Relaxed point defects in SrTi2O5 (Cmcm)

Each is one defect in a periodic cell, named by the atoms that it adds and removes. Nearby atoms may have rearranged, and its site needn't be the most stable one. Unless it was free, the lattice is the bulk crystal's, which may come from another functional.

K in place of one Sr atom (KO50Sr9Ti20, charge -1), relaxed in HSE06:
80
Lattice="0 0 -10.0269 0 10.0517 0 9.6823 5.0259 0" pbc="T T T"
O 1.937 3.269 -9.692
O 5.808 3.276 -9.715
O 0.003 8.295 -9.709
O 3.876 8.3 -9.717
O 7.744 8.296 -9.696
Ti 0.014 3.61 -9.429
Ti 3.887 3.63 -9.447
Ti 1.944 8.667 -9.408
Ti 5.817 8.658 -9.448
Ti 7.762 13.69 -9.413
O 7.662 5.432 -8.954
O 2.035 10.454 -8.953
O 3.873 5.446 -8.936
O 0.008 5.458 -8.945
O 5.818 10.474 -8.937
K 0.007 0.708 -7.525
O 3.891 3.219 -7.523
O 0.002 3.306 -7.521
Sr 1.931 5.74 -7.522
Sr 5.795 5.804 -7.518
O 1.96 8.195 -7.529
O 5.801 8.247 -7.523
Sr 3.899 10.83 -7.514
Sr 7.764 10.768 -7.527
O 7.735 13.221 -7.53
O 3.869 5.445 -6.109
O 7.668 5.425 -6.092
O 0.004 5.455 -6.103
O 2.027 10.453 -6.089
O 5.827 10.472 -6.108
Ti 0.007 3.612 -5.631
Ti 3.888 3.628 -5.596
Ti 1.934 8.671 -5.618
Ti 5.814 8.657 -5.596
Ti 7.764 13.699 -5.623
O 1.939 3.263 -5.349
O 5.814 3.275 -5.334
O 0.004 8.296 -5.344
O 3.877 8.301 -5.331
O 7.747 8.29 -5.346
O 0.007 1.743 -4.656
O 1.943 6.774 -4.68
O 5.801 6.785 -4.683
O 3.894 11.815 -4.685
O 7.751 11.8 -4.674
Ti 1.926 1.383 -4.428
Ti 3.86 6.431 -4.424
Ti 7.746 6.408 -4.422
Ti 9.677 11.439 -4.425
Ti 5.818 11.459 -4.42
O 0.001 4.596 -3.923
O 3.875 4.607 -3.913
O 7.769 4.595 -3.906
O 1.917 9.622 -3.905
O 5.812 9.637 -3.911
O 1.977 1.818 -2.515
Sr 1.931 4.266 -2.511
Sr 5.819 4.297 -2.507
O 0.002 6.826 -2.508
O 7.709 6.84 -2.517
O 3.869 6.854 -2.51
Sr 0 9.266 -2.505
Sr 3.866 9.315 -2.51
Sr 7.755 9.287 -2.508
O 5.82 11.888 -2.51
O 0.002 4.594 -1.094
O 3.871 4.609 -1.106
O 7.767 4.602 -1.111
O 1.92 9.629 -1.113
O 5.813 9.639 -1.107
Ti 1.937 1.374 -0.593
Ti 0.002 6.42 -0.585
Ti 3.863 6.431 -0.598
Ti 7.746 6.402 -0.584
Ti 5.817 11.46 -0.599
O 0.005 1.749 -0.362
O 1.942 6.774 -0.341
O 5.801 6.789 -0.343
O 3.888 11.816 -0.345
O 7.747 11.802 -0.336
